Relaxed structures: P4/nmm Bi2OS2(001) on Fd-3m Si(110)

4 cells of Bi2OS2(001) on 3 of Si(110), with [100] along [1-10]; the film is strained by +3.1% and −2.8% in the plane and +0.0% along its normal. The learned potential PET-MAD placed the film on the substrate, for up to three pairs of terminations. DFT then relaxed up to 6 Å on each side of the interface, with the rest of the substrate held and the rest of the film rigid, and the same atoms of each slab alone.

The interface (32 Bi, 6 H, 16 O, 32 S and 72 Si atoms), relaxed in r2SCAN+rVV10:
158
Lattice="3.8403 0 0 0 16.293 0 0 0 64" pbc="T T F"
H 0.008 2.223 7.17
H 1.932 4.58 7.17
H 0.008 7.654 7.17
H 1.932 10.011 7.17
H 0.008 13.085 7.17
H 1.932 15.443 7.17
Si 1.927 0.02 8.386
Si 0.008 1.355 8.387
Si 1.927 5.451 8.386
Si 0.008 6.786 8.387
Si 1.927 10.882 8.386
Si 0.008 12.217 8.387
Si 0.006 2.723 10.286
Si 1.927 4.077 10.285
Si 0.006 8.154 10.286
Si 1.927 9.508 10.285
Si 0.006 13.585 10.286
Si 1.927 14.939 10.285
Si 1.922 0.004 12.2
Si 0.004 1.359 12.199
Si 1.922 5.435 12.2
Si 0.004 6.79 12.199
Si 1.922 10.866 12.2
Si 0.004 12.221 12.199
Si 0 2.716 14.113
Si 1.92 4.073 14.113
Si 0 8.146 14.113
Si 1.92 9.504 14.113
Si 0 13.578 14.113
Si 1.92 14.935 14.113
Si 1.92 0 16.033
Si 0 1.358 16.033
Si 1.92 5.431 16.033
Si 0 6.789 16.033
Si 1.92 10.862 16.033
Si 0 12.22 16.033
Si 0 2.716 17.953
Si 1.92 4.073 17.953
Si 0 8.146 17.953
Si 1.92 9.504 17.953
Si 0 13.578 17.953
Si 1.92 14.935 17.953
Si 1.92 0 19.874
Si 0 1.358 19.874
Si 1.92 5.431 19.874
Si 0 6.789 19.874
Si 1.92 10.862 19.874
Si 0 12.22 19.874
Si 0 2.716 21.794
Si 1.92 4.073 21.794
Si 0 8.146 21.794
Si 1.92 9.504 21.794
Si 0 13.578 21.794
Si 1.92 14.935 21.794
Si 1.92 0 23.714
Si 0 1.358 23.714
Si 1.92 5.431 23.714
Si 0 6.789 23.714
Si 1.92 10.862 23.714
Si 0 12.22 23.714
Si 3.84 2.682 25.648
Si 1.92 4.026 25.624
Si 0.002 8.189 25.583
Si 3.833 13.596 25.649
Si 1.92 9.549 25.653
Si 1.913 14.959 25.675
Si 0.001 6.701 27.365
Si 1.924 5.388 27.537
Si 3.833 1.333 27.581
Si 1.902 10.964 27.557
Si 3.826 12.322 27.632
Si 1.915 16.28 27.656
Si 3.828 8.059 29.201
Si 1.912 9.368 29.255
Si 0.014 2.792 29.421
Si 1.931 4.149 29.544
Si 0.002 13.721 29.542
Si 1.922 15.072 29.683
S 3.533 6.82 30.893
S 1.862 10.081 31.282
S 0.119 1.909 31.409
Bi 0.014 12.252 31.905
Bi 0.717 4.434 32.409
Bi 2.04 16.232 32.41
Bi 3.749 8.574 32.9
S 1.954 13.623 33.033
S 1.731 6.979 33.994
S 0.248 15.779 34.552
S 0.747 3.33 34.736
S 0.512 10.822 34.756
Bi 2.426 1.089 36.24
Bi 2.426 5.162 36.24
Bi 2.426 9.235 36.24
Bi 2.426 13.309 36.24
O 0.505 1.087 37.523
O 2.425 3.125 37.469
O 0.505 5.16 37.523
O 2.425 7.198 37.469
O 0.505 9.234 37.523
O 2.425 11.271 37.469
O 0.505 13.307 37.523
O 2.425 15.344 37.469
Bi 0.504 3.125 38.753
Bi 0.504 7.198 38.753
Bi 0.504 11.271 38.753
Bi 0.504 15.344 38.753
S 2.425 1.088 40.102
S 2.425 5.161 40.102
S 2.425 9.235 40.102
S 2.425 13.308 40.102
Bi 2.424 1.088 42.607
Bi 2.424 5.161 42.607
Bi 2.424 9.235 42.607
Bi 2.424 13.308 42.607
S 0.503 3.124 42.96
S 0.503 7.197 42.96
S 0.503 11.271 42.96
S 0.503 15.344 42.96
S 2.425 1.088 45.951
S 2.425 5.161 45.951
S 2.425 9.235 45.951
S 2.425 13.308 45.951
Bi 0.505 3.125 46.304
Bi 0.505 7.198 46.304
Bi 0.505 11.271 46.304
Bi 0.505 15.345 46.304
S 0.505 3.124 48.809
S 0.505 7.198 48.809
S 0.505 11.271 48.809
S 0.505 15.344 48.809
Bi 2.426 1.089 50.157
Bi 2.426 5.162 50.157
Bi 2.426 9.235 50.157
Bi 2.426 13.309 50.157
O 0.505 1.087 51.441
O 2.425 3.125 51.386
O 0.505 5.16 51.441
O 2.425 7.198 51.386
O 0.505 9.234 51.441
O 2.425 11.271 51.386
O 0.505 13.307 51.441
O 2.425 15.344 51.386
Bi 0.504 3.125 52.67
Bi 0.504 7.198 52.67
Bi 0.504 11.271 52.67
Bi 0.504 15.344 52.67
S 2.426 1.089 53.998
S 2.426 5.162 53.998
S 2.426 9.236 53.998
S 2.426 13.309 53.998
Bi 2.418 1.088 56.483
Bi 2.418 5.161 56.483
Bi 2.418 9.235 56.483
Bi 2.418 13.308 56.483
S 0.506 3.129 56.814
S 0.506 7.203 56.814
S 0.506 11.276 56.814
S 0.506 15.349 56.814

The strained slab of P4/nmm Bi2OS2(001) alone (32 Bi, 16 O and 32 S atoms), relaxed in r2SCAN+rVV10:
80
Lattice="3.8403 0 0 0 16.293 0 0 0 38.4" pbc="T T F"
S 2.324 1.054 6.833
S 2.323 5.126 6.833
S 2.324 9.2 6.832
S 2.323 13.274 6.834
Bi 0.391 3.227 7.176
Bi 0.391 7.3 7.174
Bi 0.39 11.373 7.175
Bi 0.389 15.447 7.175
S 0.398 3.19 9.664
S 0.397 7.261 9.663
S 0.397 11.336 9.663
S 0.396 15.408 9.662
Bi 2.318 1.151 10.994
Bi 2.318 5.224 10.994
Bi 2.318 9.297 10.994
Bi 2.318 13.37 10.994
O 2.317 3.186 12.223
O 2.317 7.26 12.223
O 2.317 11.333 12.223
O 2.317 15.406 12.223
O 0.398 1.149 12.277
O 0.398 5.222 12.277
O 0.398 9.295 12.277
O 0.398 13.369 12.277
Bi 0.397 3.186 13.507
Bi 0.397 7.26 13.507
Bi 0.397 11.333 13.507
Bi 0.397 15.406 13.507
S 2.317 1.15 14.856
S 2.317 5.223 14.856
S 2.317 9.296 14.856
S 2.317 13.37 14.856
Bi 2.317 1.15 17.361
Bi 2.317 5.223 17.361
Bi 2.317 9.296 17.361
Bi 2.317 13.37 17.361
S 0.396 3.186 17.715
S 0.396 7.259 17.715
S 0.396 11.332 17.715
S 0.396 15.405 17.715
S 2.317 1.15 20.705
S 2.317 5.223 20.705
S 2.317 9.296 20.705
S 2.317 13.37 20.705
Bi 0.397 3.187 21.058
Bi 0.397 7.26 21.058
Bi 0.397 11.333 21.058
Bi 0.397 15.406 21.058
S 0.397 3.186 23.563
S 0.397 7.26 23.563
S 0.397 11.333 23.563
S 0.397 15.406 23.563
Bi 2.318 1.151 24.911
Bi 2.318 5.224 24.911
Bi 2.318 9.297 24.911
Bi 2.318 13.37 24.911
O 2.317 3.186 26.14
O 2.317 7.26 26.14
O 2.317 11.333 26.14
O 2.317 15.406 26.14
O 0.398 1.149 26.195
O 0.398 5.222 26.195
O 0.398 9.295 26.195
O 0.398 13.369 26.195
Bi 0.397 3.186 27.424
Bi 0.397 7.26 27.424
Bi 0.397 11.333 27.424
Bi 0.397 15.406 27.424
S 2.318 1.151 28.753
S 2.318 5.224 28.753
S 2.318 9.297 28.753
S 2.318 13.37 28.753
Bi 2.31 1.15 31.237
Bi 2.31 5.223 31.237
Bi 2.31 9.296 31.237
Bi 2.31 13.37 31.237
S 0.399 3.191 31.568
S 0.399 7.264 31.568
S 0.399 11.338 31.568
S 0.399 15.411 31.568
